Relaxed crystal structures

RbTiCl4 (Cmc21), relaxed in r2SCAN+U+rVV10:
{"group": "Cmc2_1", "cell": {"a": 5.068, "b": 17.919, "c": 7.058}, "sites": [["Rb", "4a", 0.5, 0.368, 0.71], ["Ti", "4a", 0, 0.4029, 0.2382], ["Cl", "4a", 0, 0.3304, 0.9659], ["Cl", "4a", 0, 0.3035, 0.4434], ["Cl", "4a", 0, 0.4804, 0.5567], ["Cl", "4a", 0.5, 0.4163, 0.2443]]}

Cu3TiCl6 (P31m), relaxed in r2SCAN+U+rVV10:
{"group": "P31m", "cell": {"a": 6.248, "c": 6.22}, "sites": [["Ti", "1a", 0, 0, 0], ["Cu", "3c", 0.7558, 0, 0.4661], ["Cl", "3c", 0.3284, 0, 0.2475], ["Cl", "3c", 0.6712, 0, 0.8047]]}

TiICl2 (C2/m), relaxed in r2SCAN+U+rVV10:
{"group": "C2/m", "cell": {"a": 6.157, "b": 12.022, "c": 6.252, "beta": 99.82}, "sites": [["Ti", "4g", 0, 0.1677, 0], ["I", "4i", 0.2166, 0, 0.2641], ["Cl", "8j", 0.2262, 0.3138, 0.2252]]}

Ti2TeCl4 (C2/c), relaxed in r2SCAN+U+rVV10:
{"group": "C2/c", "cell": {"a": 9.819, "b": 8.159, "c": 9.793, "beta": 110.01}, "sites": [["Ti", "4a", 0, 0, 0], ["Ti", "4c", 0.25, 0.25, 0], ["Te", "4e", 0, 0.8161, 0.25], ["Cl", "8f", 0.0858, 0.2587, 0.1322], ["Cl", "8f", 0.2484, 0.4519, 0.4668]]}

Sc2TeCl4 (C2/c), no spin, relaxed in r2SCAN+U+rVV10:
{"group": "C2/c", "cell": {"a": 10.433, "b": 8.349, "c": 9.869, "beta": 110.74}, "sites": [["Sc", "4a", 0, 0, 0], ["Sc", "4c", 0.25, 0.25, 0], ["Te", "4e", 0, 0.805, 0.25], ["Cl", "8f", 0.0899, 0.2528, 0.1358], ["Cl", "8f", 0.2551, 0.4542, 0.4711]]}
